Relaxed surfaces of Cu2CdSnSe2S2 (C2)

Miller indices refer to the conventional cell with roughly a = 12.6 Å, b = 5.8 Å, c = 5.8 Å, beta = 116.7°. A slab's termination, or an adsorbate's site, needn't be the most stable one. Unless it was free, the lattice is the bulk crystal's, which may come from another functional.

A (100) slab with N added as an adsorbate (2 Cd, 4 Cu, 1 N, 4 S, 4 Se and 2 Sn atoms, net moment 1 μB), relaxed in RPBE with the first 11 atoms held:
17
Lattice="5.836 0 0 0 5.8614 0 0 0 25.8385" pbc="T T F"
Cu 0.058 2.919 7.069
Se 4.363 4.602 7.11
S 1.506 1.341 7.269
Sn 0.039 0.054 8.819
Cd 2.895 2.994 8.769
S 1.412 4.495 10.374
Se 4.408 1.48 10.451
Cu 5.81 3.181 11.664
Cu 2.892 5.749 11.674
Se 1.49 1.588 12.887
S 4.33 4.435 12.965
N 3.77 4.125 14.514
Cd 0.149 5.826 14.639
Sn 2.659 2.453 15.077
Cu 2.973 5.362 15.983
S 4.345 1.177 16.334
Se 1.131 4.029 16.509

A (100) slab with N added as an adsorbate (2 Cd, 4 Cu, 1 N, 4 S, 4 Se and 2 Sn atoms, net moment 1 μB), relaxed in RPBE with the first 11 atoms held:
17
Lattice="5.836 0 0 0 5.8614 0 0 0 25.8385" pbc="T T F"
Cu 0.058 2.919 7.069
Se 4.363 4.602 7.11
S 1.506 1.341 7.269
Sn 0.039 0.054 8.819
Cd 2.895 2.994 8.769
S 1.412 4.495 10.374
Se 4.408 1.48 10.451
Cu 5.81 3.181 11.664
Cu 2.892 5.749 11.674
Se 1.49 1.588 12.887
S 4.33 4.435 12.965
Sn 2.894 3.081 14.525
Cd 5.829 0.014 14.552
N 1.406 4.267 15.497
S 4.587 1.908 15.996
Cu 3.416 0.334 16.862
Se 1.662 4.818 17.254

A (100) slab with N added as an adsorbate (2 Cd, 4 Cu, 1 N, 4 S, 4 Se and 2 Sn atoms, net moment 1 μB), relaxed in RPBE with the first 11 atoms held:
17
Lattice="5.836 0 0 0 5.8614 0 0 0 25.8385" pbc="T T F"
Cu 0.058 2.919 7.069
Se 4.363 4.602 7.11
S 1.506 1.341 7.269
Sn 0.039 0.054 8.819
Cd 2.895 2.994 8.769
S 1.412 4.495 10.374
Se 4.408 1.48 10.451
Cu 5.81 3.181 11.664
Cu 2.892 5.749 11.674
Se 1.49 1.588 12.887
S 4.33 4.435 12.965
Cd 5.73 0.159 14.625
N 2.196 1.842 14.576
Sn 3.321 3.503 15.073
Cu 3.029 0.65 16.016
S 4.779 1.949 16.368
Se 1.551 4.786 16.485

A (100) slab with N added as an adsorbate (2 Cd, 4 Cu, 1 N, 4 S, 4 Se and 2 Sn atoms, net moment 1 μB), relaxed in RPBE with the first 11 atoms held:
17
Lattice="5.836 0 0 0 5.8614 0 0 0 25.8385" pbc="T T F"
Cu 0.058 2.919 7.069
Se 4.363 4.602 7.11
S 1.506 1.341 7.269
Sn 0.039 0.054 8.819
Cd 2.895 2.994 8.769
S 1.412 4.495 10.374
Se 4.408 1.48 10.451
Cu 5.81 3.181 11.664
Cu 2.892 5.749 11.674
Se 1.49 1.588 12.887
S 4.33 4.435 12.965
Cd 5.604 0.249 14.454
Sn 2.766 3.207 14.565
S 4.549 2.055 15.97
Se 1.063 4.464 16.554
Cu 3.153 0.867 17.066
N 1.788 5.671 17.572

A (100) slab (2 Cd, 4 Cu, 4 S, 4 Se and 2 Sn atoms), relaxed in RPBE with the first 11 atoms held:
16
Lattice="5.836 0 0 0 5.8614 0 0 0 25.8385" pbc="T T F"
Cu 0.058 2.919 7.069
Se 4.363 4.602 7.11
S 1.506 1.341 7.269
Sn 0.039 0.054 8.819
Cd 2.895 2.994 8.769
S 1.412 4.495 10.374
Se 4.408 1.48 10.451
Cu 5.81 3.181 11.664
Cu 2.892 5.749 11.674
Se 1.49 1.588 12.887
S 4.33 4.435 12.965
Sn 2.939 3.032 14.523
Cd 5.798 0.096 14.567
S 4.405 1.742 16.071
Se 1.424 4.344 16.233
Cu 2.96 0.161 16.277

A (100) slab with H added as an adsorbate (2 Cd, 4 Cu, 1 H, 4 S, 4 Se and 2 Sn atoms, net moment 0.7 μB), relaxed in RPBE with the first 11 atoms held:
17
Lattice="5.836 0 0 0 5.8614 0 0 0 25.8385" pbc="T T F"
Cu 0.058 2.919 7.069
Se 4.363 4.602 7.11
S 1.506 1.341 7.269
Sn 0.039 0.054 8.819
Cd 2.895 2.994 8.769
S 1.412 4.495 10.374
Se 4.408 1.48 10.451
Cu 5.81 3.181 11.664
Cu 2.892 5.749 11.674
Se 1.49 1.588 12.887
S 4.33 4.435 12.965
Sn 3.247 2.722 14.55
Cd 0.143 5.796 14.611
Se 1.663 4.143 16.146
Cu 3.364 5.609 16.546
S 5.062 1.04 16.913
H 5.756 0.224 17.755

A (100) slab with H added as an adsorbate (2 Cd, 4 Cu, 1 H, 4 S, 4 Se and 2 Sn atoms, net moment 0.7 μB), relaxed in RPBE with the first 11 atoms held:
17
Lattice="5.836 0 0 0 5.8614 0 0 0 25.8385" pbc="T T F"
Cu 0.058 2.919 7.069
Se 4.363 4.602 7.11
S 1.506 1.341 7.269
Sn 0.039 0.054 8.819
Cd 2.895 2.994 8.769
S 1.412 4.495 10.374
Se 4.408 1.48 10.451
Cu 5.81 3.181 11.664
Cu 2.892 5.749 11.674
Se 1.49 1.588 12.887
S 4.33 4.435 12.965
Cd 5.655 0.214 14.578
Sn 2.714 3.284 14.592
S 4.125 1.743 15.998
Cu 2.528 0.33 16.392
Se 0.719 4.901 16.98
H 0.068 0.066 17.848

A (100) slab with H added as an adsorbate (2 Cd, 4 Cu, 1 H, 4 S, 4 Se and 2 Sn atoms, net moment 1 μB), relaxed in RPBE with the first 11 atoms held:
17
Lattice="5.836 0 0 0 5.8614 0 0 0 25.8385" pbc="T T F"
Cu 0.058 2.919 7.069
Se 4.363 4.602 7.11
S 1.506 1.341 7.269
Sn 0.039 0.054 8.819
Cd 2.895 2.994 8.769
S 1.412 4.495 10.374
Se 4.408 1.48 10.451
Cu 5.81 3.181 11.664
Cu 2.892 5.749 11.674
Se 1.49 1.588 12.887
S 4.33 4.435 12.965
Sn 2.946 3.031 14.515
Cd 5.824 0.052 14.564
S 4.409 1.702 16.012
Se 1.507 4.405 16.239
Cu 2.781 0.444 16.833
H 1.877 0.474 18.065

A (100) slab (3 Cd, 6 Cu, 6 S, 6 Se and 3 Sn atoms), relaxed in r2SCAN:
24
Lattice="5.7386 0 0 0 5.7554 0 0 0 31.1741" pbc="T T F"
Se 1.649 1.471 8.389
Cu 0.001 2.993 8.395
S 4.185 4.431 8.534
Cd 5.717 0.131 10.012
Sn 2.918 2.986 10.047
S 4.261 1.587 11.566
Se 1.475 4.384 11.64
Cu 2.86 0.284 12.821
Cu 5.72 2.826 12.807
Se 4.349 4.486 14.003
S 1.392 1.525 14.059
Sn 0.049 0.142 15.587
Cd 2.807 3.02 15.587
S 1.392 4.515 17.116
Se 4.349 1.554 17.172
Cu 2.86 0 18.354
Cu 5.72 3.214 18.367
Se 1.475 1.655 19.534
S 4.261 4.453 19.608
Sn 2.918 3.054 21.127
Cd 5.717 0.153 21.162
S 4.185 1.609 22.64
Cu 0.001 3.046 22.779
Se 1.649 4.569 22.785

A (100) slab (4 Cd, 8 Cu, 8 S, 8 Se and 4 Sn atoms), relaxed in r2SCAN with the first 10 atoms held:
32
Lattice="5.7386 0 0 0 5.7554 0 0 0 36.7746" pbc="T T F"
Sn 0.053 0.142 15.587
Cd 2.825 3.02 15.587
S 1.394 4.523 17.085
Se 4.367 1.543 17.16
Cu 2.867 0.003 18.384
Cu 5.736 3.206 18.391
Se 1.497 1.666 19.615
S 4.263 4.441 19.689
Cd 5.694 0.189 21.188
Sn 2.922 3.067 21.188
Se 1.66 1.481 8.387
Cu 0.018 3.008 8.392
S 4.197 4.441 8.531
Cd 5.731 0.137 10.011
Sn 2.933 2.993 10.044
S 4.271 1.589 11.564
Se 1.487 4.386 11.638
Cu 2.866 0.291 12.82
Cu 5.733 2.826 12.804
Se 4.357 4.489 13.998
S 1.4 1.527 14.063
S 4.27 1.682 22.711
Se 1.488 4.475 22.777
Cu 2.864 0.383 23.971
Cu 5.735 2.918 23.955
Se 4.356 4.578 25.136
S 1.402 1.62 25.21
Sn 0.063 0.216 26.73
Cd 2.862 3.072 26.764
S 1.328 4.523 28.243
Cu 2.887 0.201 28.382
Se 4.53 1.728 28.387

A (100) slab (2 Cd, 4 Cu, 4 S, 4 Se and 2 Sn atoms), relaxed in r2SCAN:
16
Lattice="5.7057 0 0 0 5.7221 0 0 0 25.5615" pbc="T T F"
Cu 0.061 2.85 8.325
Se 4.249 4.502 8.318
S 1.494 1.292 8.471
Sn 0.035 0.052 9.992
Cd 2.826 2.927 9.952
S 1.379 4.387 11.516
Se 4.31 1.449 11.595
Cu 5.678 3.103 12.78
Cu 2.826 5.618 12.781
Se 1.457 1.551 13.966
S 4.232 4.335 14.046
Cd 5.678 0.072 15.61
Sn 2.888 2.948 15.569
S 4.347 1.707 17.091
Cu 2.914 0.149 17.236
Se 1.396 4.22 17.243

A (100) slab with CO added as an adsorbate (1 C, 4 Cd, 8 Cu, 1 O, 8 S, 8 Se and 4 Sn atoms), relaxed in r2SCAN with the first 18 atoms held:
34
Lattice="5.7057 5.7221 0 -5.7057 5.7221 0 0 0 25.5615" pbc="T T F"
Cu 0.061 2.85 7.075
Se -1.457 4.502 7.068
Se 4.249 4.502 7.068
Cu 0.061 8.572 7.075
S -4.212 7.014 7.221
S 1.494 7.014 7.221
Sn 0.035 0.052 8.742
Cd -2.88 2.927 8.702
Cd 2.826 2.927 8.702
Sn 0.035 5.774 8.742
Se -1.396 1.449 10.345
S -4.327 4.387 10.266
S 1.379 4.387 10.266
Se -1.396 7.171 10.345
Cu -0.027 3.103 11.53
Cu -2.88 5.618 11.531
Cu 2.826 5.618 11.531
Cu -0.027 8.826 11.53
Se 1.474 1.573 12.717
Se 1.442 7.254 12.703
S -1.493 4.311 12.812
S 4.245 4.35 12.791
Cd 0.012 0.067 14.34
Sn -2.817 2.878 14.313
Sn 2.891 2.984 14.313
Cd -0.047 5.798 14.348
S -1.362 1.65 15.816
S -1.379 7.439 15.836
Se 1.485 4.347 15.951
Cu -2.799 5.869 15.962
Se 1.417 9.914 15.98
Cu 3.423 5.543 16.656
C 4.207 4.755 18.107
O -1.095 9.992 19.048

A (100) slab (4 Cd, 8 Cu, 8 S, 8 Se and 4 Sn atoms), relaxed in r2SCAN with the first 18 atoms held:
32
Lattice="5.7057 5.7221 0 -5.7057 5.7221 0 0 0 25.5615" pbc="T T F"
Cu 0.061 2.85 7.075
Se -1.457 4.502 7.068
Se 4.249 4.502 7.068
Cu 0.061 8.572 7.075
S -4.212 7.014 7.221
S 1.494 7.014 7.221
Sn 0.035 0.052 8.742
Cd -2.88 2.927 8.702
Cd 2.826 2.927 8.702
Sn 0.035 5.774 8.742
Se -1.396 1.449 10.345
S -4.327 4.387 10.266
S 1.379 4.387 10.266
Se -1.396 7.171 10.345
Cu -0.027 3.103 11.53
Cu -2.88 5.618 11.531
Cu 2.826 5.618 11.531
Cu -0.027 8.826 11.53
Se 1.458 1.55 12.717
Se 1.459 7.271 12.716
S -1.479 4.331 12.797
S 4.228 4.331 12.795
Sn -2.812 2.936 14.319
Sn 2.896 2.936 14.317
Cd -0.021 0.057 14.356
Cd -0.018 5.779 14.354
S -1.341 1.709 15.837
S -1.356 7.413 15.834
Se 1.417 4.22 15.992
Cu -2.79 5.856 15.979
Cu 2.937 5.869 15.979
Se 1.398 9.926 15.993

A (100) slab (4 Cd, 8 Cu, 8 S, 8 Se and 4 Sn atoms), relaxed in HSE06+D4 with the first 18 atoms held:
32
Lattice="5.7057 5.7221 0 -5.7057 5.7221 0 0 0 25.5615" pbc="T T F"
Cu 0.061 2.85 7.075
Se -1.457 4.502 7.068
Se 4.249 4.502 7.068
Cu 0.061 8.572 7.075
S -4.212 7.014 7.221
S 1.494 7.014 7.221
Sn 0.035 0.052 8.742
Cd -2.88 2.927 8.702
Cd 2.826 2.927 8.702
Sn 0.035 5.774 8.742
Se -1.396 1.449 10.345
S -4.327 4.387 10.266
S 1.379 4.387 10.266
Se -1.396 7.171 10.345
Cu -0.027 3.103 11.53
Cu -2.88 5.618 11.531
Cu 2.826 5.618 11.531
Cu -0.027 8.826 11.53
Se 1.469 1.556 12.698
Se 1.469 7.279 12.698
S -1.482 4.332 12.804
S 4.224 4.332 12.804
Cd -0.012 0.07 14.299
Sn -2.809 2.931 14.268
Sn 2.897 2.931 14.268
Cd -0.012 5.792 14.299
S -1.356 1.697 15.756
S -1.356 7.419 15.756
Se 1.385 4.177 15.9
Cu -2.804 5.851 15.94
Cu 2.901 5.851 15.94
Se 1.385 9.9 15.9

A (100) slab with CO added as an adsorbate (1 C, 4 Cd, 8 Cu, 1 O, 8 S, 8 Se and 4 Sn atoms), relaxed in HSE06+D4 with the first 18 atoms held:
34
Lattice="5.7057 5.7221 0 -5.7057 5.7221 0 0 0 25.5615" pbc="T T F"
Cu 0.061 2.85 7.075
Se -1.457 4.502 7.068
Se 4.249 4.502 7.068
Cu 0.061 8.572 7.075
S -4.212 7.014 7.221
S 1.494 7.014 7.221
Sn 0.035 0.052 8.742
Cd -2.88 2.927 8.702
Cd 2.826 2.927 8.702
Sn 0.035 5.774 8.742
Se -1.396 1.449 10.345
S -4.327 4.387 10.266
S 1.379 4.387 10.266
Se -1.396 7.171 10.345
Cu -0.027 3.103 11.53
Cu -2.88 5.618 11.531
Cu 2.826 5.618 11.531
Cu -0.027 8.826 11.53
Se 1.48 1.573 12.695
Se 1.457 7.268 12.683
S -1.498 4.316 12.818
S 4.235 4.345 12.796
Cd 0.005 0.077 14.278
Sn -2.815 2.881 14.267
Sn 2.875 2.984 14.26
Cd -0.04 5.821 14.283
S -1.362 1.662 15.739
S -1.386 7.455 15.748
Se 1.443 4.319 15.863
Cu -2.82 5.874 15.922
Se 1.396 9.899 15.888
Cu 3.361 5.559 16.554
C 4.199 4.738 18.015
O -1.085 9.961 18.93
